Relaxed structures from a DFT study of an O vacancy holding one H in amorphous InGaZnO4 of low density (4.75 g/cm³)

They can include metastable forms and reference structures, such as a clean host or a free molecule. Learned potentials proposed many of the starting structures, and made any amorphous part.

A periodic cell (Ga24HIn24O95Zn24, charge +1), relaxed in r2SCAN:
168
Lattice="13.7735 0 0 0 13.7735 0 0 0 13.7735" pbc="T T T"
Ga 13.141 1.437 0.134
O 8.652 8.465 0.07
O 3.478 9.712 0.073
O 0.926 12.195 0.103
O 11.944 0.084 0.3
O 8.604 2.067 0.428
O 2.608 6.972 0.355
O 5.736 7.689 0.387
O 5.427 2.724 0.57
Ga 2.788 5.129 0.609
In 10.715 8.907 0.617
Ga 1.901 10.703 0.595
O 9.904 5.342 0.706
Zn 12.689 12.063 0.727
Ga 7.505 7.021 0.786
Zn 7.027 12.636 0.837
Zn 4.816 0.947 0.901
O 6.747 10.799 0.907
O 3.098 0.167 0.965
O 8.904 13.242 1.325
O 7.25 5.243 1.48
O 12.353 4.83 1.563
In 4.07 7.684 1.664
Zn 7.962 9.689 1.769
O 13.451 1.983 1.891
Ga 13.739 3.757 1.894
Zn 5.643 4.066 1.949
O 4.111 5.278 1.935
O 1.572 4.511 2.073
O 6.23 0.212 2.215
Ga 10.894 5.828 2.191
O 9.846 10.079 2.168
O 11.194 7.627 2.259
O 2.363 11.286 2.273
In 8.102 1.253 2.37
O 7.752 7.897 2.538
O 11.98 12.381 2.546
O 4.859 9.402 2.799
In 9.988 12.119 2.838
In 2.434 13.488 2.833
Zn 12.752 0.292 3.005
O 7.182 3.05 3.021
Zn 8.094 4.818 3.24
Ga 3.794 10.812 3.276
O 3.17 7.381 3.513
Zn 10.099 8.55 3.451
O 3.761 1.359 3.602
In 2.663 5.393 3.653
O 9.913 5.408 3.675
Ga 5.273 0.293 3.819
O 0.702 13.643 3.776
O 4.176 12.547 3.897
O 9.374 0.307 3.97
O 8.624 11.378 4.253
Ga 7.565 7.577 4.367
O 6.956 5.883 4.515
O 4.009 4.12 4.618
O 12.2 1.061 4.724
In 4.447 8.539 4.713
O 9.448 2.901 4.811
Zn 7.506 2.463 4.893
O 6.642 0.632 4.956
Ga 3.266 2.477 5.01
O 9.13 8.351 5.003
O 3.386 10.276 5.043
Zn 7.931 12.993 5.042
Ga 10.462 1.393 5.085
O 1.416 2.575 5.204
O 1.421 5.635 5.363
O 6.534 8.75 5.542
In 0.365 0.735 5.64
In 10.168 4.669 5.634
In 5.488 5.012 5.803
In 8.357 10.103 5.904
Zn 3.277 11.96 5.879
O 4.449 7.027 6.088
O 6.663 3.403 6.222
In 0.358 4.074 6.203
O 12.047 3.852 6.319
O 1.945 13.317 6.382
O 3.985 1.738 6.515
Zn 2.683 6.402 6.602
O 7.577 11.988 6.706
H 9.571 5.684 6.858
O 10.351 1.452 6.992
Zn 5.742 2.1 7.223
O 4.405 12.764 7.294
O 13.465 1.686 7.449
In 5.927 7.794 7.436
Ga 3.165 0.395 7.473
Ga 11.788 2.468 7.619
O 3.571 4.857 7.625
O 6.106 5.633 7.71
O 9.367 9.923 7.718
Ga 6.175 12.78 7.726
O 6.891 0.695 7.95
Zn 8.785 0.945 7.973
O 0.747 4.228 8.254
O 2.179 7.13 8.367
O 7.693 7.575 8.466
O 4.969 8.95 8.838
Zn 0.939 2.168 8.889
Ga 2.192 5.235 8.906
In 8.646 11.471 8.864
O 2.49 1.078 9.006
O 5.594 2.942 8.996
Ga 4.891 4.633 9.029
Ga 7.443 5.823 8.986
Zn 9.119 8.603 9.143
O 9.582 13.234 9.111
O 12.66 6.743 9.206
O 6.591 11.76 9.174
O 11.525 3.151 9.341
O 8.928 5.044 9.55
Zn 3.459 8.147 9.63
In 0.576 7.843 9.709
O 8.456 1.869 9.852
In 13.133 4.753 9.895
Ga 6.548 1.88 10.108
O 3.358 4.433 10.146
Zn 9.7 3.405 10.181
O 6.03 5.628 10.22
In 6.149 10.031 10.196
O 8.332 10.021 10.411
O 5.443 0.419 10.504
O 1.21 5.863 10.535
Ga 9.383 0.4 10.645
Zn 3.516 1.027 10.59
O 0.254 2.825 10.589
O 2.031 9.018 10.597
O 9.595 7.619 10.822
O 12.979 9.026 10.889
In 11.642 7.381 10.998
Zn 12.302 2.132 11.106
Zn 8.98 5.811 11.357
O 3.679 7.082 11.396
O 10.867 0.995 11.508
O 11.992 5.392 11.5
Ga 2.787 5.384 11.619
O 6.358 8.586 11.746
O 6.539 2.758 11.829
O 5.37 11.148 11.793
Ga 5.059 12.936 11.839
Zn 8.378 8.766 11.943
O 3.21 13.186 11.855
O 3.441 2.25 12.059
Zn 1.545 2.769 12.109
O 9.608 4.038 12.087
In 5.657 6.563 12.066
O 8.488 13.699 12.169
Ga 4.882 3.19 12.624
In 2.406 8.373 12.55
Ga 13.006 9.391 12.694
O 4.388 4.966 12.825
O 7.601 6.034 12.782
O 0.877 1.128 12.941
Zn 7.2 1.255 12.864
O 12.424 2.838 13.004
O 1.784 4.513 12.965
O 11.898 7.879 13.062
Ga 2.076 13.548 13.238
In 11.418 4.59 13.259
O 5.899 13.645 13.349
In 5.55 9.78 13.38
In 10.034 0.497 13.482
O 0.855 9.38 13.56
O 11.917 10.541 13.631
In 8.255 4.139 13.707

A periodic cell (Ga24HIn24O95Zn24, charge +1), relaxed in HSE06:
168
Lattice="13.7735 0 0 0 13.7735 0 0 0 13.7735" pbc="T T T"
O 3.469 9.747 0.037
Ga 13.124 1.448 0.148
O 8.67 8.454 0.061
O 0.92 12.191 0.085
O 11.927 0.098 0.298
O 8.605 2.076 0.43
O 2.621 6.995 0.367
O 5.732 7.697 0.388
O 5.39 2.717 0.566
Ga 2.772 5.153 0.625
In 10.726 8.908 0.612
Ga 1.89 10.705 0.587
O 9.939 5.333 0.702
Zn 12.675 12.069 0.706
Ga 7.496 7.024 0.774
Zn 7.024 12.628 0.833
Zn 4.804 0.931 0.898
O 6.748 10.788 0.88
O 3.074 0.171 0.984
O 8.903 13.249 1.334
O 12.384 4.863 1.546
O 7.275 5.24 1.467
In 4.09 7.659 1.677
Zn 7.977 9.676 1.726
O 13.43 2.009 1.897
Ga 13.74 3.771 1.902
Zn 5.66 4.071 1.911
O 4.11 5.275 1.932
O 1.567 4.529 2.089
O 9.851 10.092 2.147
O 6.223 0.209 2.21
Ga 10.921 5.838 2.184
O 11.196 7.639 2.255
O 2.336 11.286 2.27
In 8.094 1.244 2.367
O 7.734 7.9 2.524
O 11.979 12.386 2.538
O 4.819 9.401 2.802
In 9.999 12.13 2.833
In 2.436 13.49 2.85
Zn 12.759 0.281 3.043
O 7.22 3.045 3.011
Zn 8.118 4.819 3.237
Ga 3.754 10.807 3.278
O 3.197 7.358 3.519
Zn 10.13 8.598 3.451
O 3.757 1.349 3.637
In 2.66 5.391 3.665
O 9.957 5.375 3.66
Ga 5.268 0.28 3.816
O 0.72 13.674 3.8
O 4.162 12.537 3.885
O 9.379 0.334 3.963
O 8.702 11.389 4.281
Ga 7.568 7.591 4.351
O 6.973 5.892 4.505
O 3.981 4.128 4.649
In 4.441 8.547 4.714
O 12.198 1.043 4.755
O 6.656 0.62 4.919
Zn 7.516 2.461 4.891
O 9.46 2.911 4.867
Ga 3.266 2.472 5.042
O 9.129 8.366 4.981
O 3.36 10.261 5.042
Zn 7.947 12.988 5.043
Ga 10.462 1.393 5.104
O 1.416 2.571 5.262
O 1.414 5.641 5.365
O 6.534 8.75 5.53
In 10.224 4.676 5.625
In 0.361 0.733 5.67
In 5.5 5.027 5.774
In 8.375 10.104 5.9
Zn 3.241 11.927 5.912
O 4.454 7.041 6.083
O 6.61 3.391 6.184
In 0.371 4.091 6.22
O 12.074 3.832 6.33
O 1.919 13.294 6.411
O 3.974 1.713 6.538
Zn 2.686 6.413 6.61
O 7.552 11.957 6.683
H 9.655 5.733 6.822
O 10.353 1.435 7.009
Zn 5.738 2.096 7.233
O 4.392 12.739 7.303
In 5.931 7.796 7.423
Ga 3.152 0.368 7.486
O 13.447 1.639 7.484
Ga 11.792 2.45 7.631
O 3.558 4.878 7.64
O 6.099 5.635 7.683
O 9.379 9.934 7.707
Ga 6.168 12.759 7.711
O 6.889 0.67 7.911
Zn 8.784 0.922 7.995
O 0.746 4.226 8.265
O 2.164 7.138 8.372
O 7.715 7.556 8.401
O 4.99 8.928 8.848
Zn 0.923 2.141 8.909
Ga 2.188 5.24 8.918
Ga 7.438 5.822 8.95
In 8.64 11.453 8.86
O 2.479 1.054 9.014
O 5.619 2.962 8.996
Ga 4.889 4.642 9.018
Zn 9.119 8.589 9.117
O 9.562 13.207 9.136
O 12.668 6.738 9.217
O 6.596 11.736 9.152
O 11.521 3.15 9.346
O 8.9 5.029 9.539
Zn 3.45 8.156 9.626
In 0.575 7.84 9.712
O 8.44 1.847 9.866
In 13.142 4.753 9.902
Ga 6.533 1.89 10.126
O 3.371 4.458 10.148
Zn 9.682 3.398 10.17
O 6.026 5.668 10.187
In 6.145 10.032 10.198
O 8.319 10 10.386
O 5.441 0.419 10.507
O 1.216 5.864 10.538
Zn 3.506 1.01 10.599
O 0.243 2.83 10.599
O 2.019 9.008 10.605
Ga 9.37 0.383 10.661
O 9.608 7.611 10.805
O 12.974 9.02 10.881
In 11.646 7.381 10.995
Zn 12.283 2.133 11.109
Zn 8.971 5.808 11.338
O 3.68 7.098 11.412
O 10.853 0.982 11.512
O 12.018 5.406 11.506
Ga 2.805 5.396 11.624
O 6.521 2.752 11.835
O 6.354 8.595 11.754
O 5.369 11.151 11.782
Ga 5.055 12.936 11.841
Zn 8.379 8.752 11.928
O 3.209 13.192 11.88
O 3.43 2.267 12.039
In 5.662 6.566 12.046
Zn 1.536 2.778 12.123
O 9.618 4.054 12.082
O 8.486 13.7 12.191
Ga 4.867 3.196 12.623
In 2.411 8.386 12.555
Ga 13.006 9.393 12.682
O 4.409 4.978 12.807
O 7.598 6.035 12.777
Zn 7.193 1.262 12.878
O 0.87 1.143 12.974
O 12.4 2.836 13.009
O 1.806 4.529 12.971
O 11.893 7.891 13.05
In 11.439 4.602 13.249
Ga 2.061 13.554 13.252
O 5.894 13.641 13.347
In 5.534 9.785 13.37
In 10.025 0.506 13.486
O 0.852 9.377 13.551
O 11.913 10.536 13.619
In 8.301 4.155 13.713
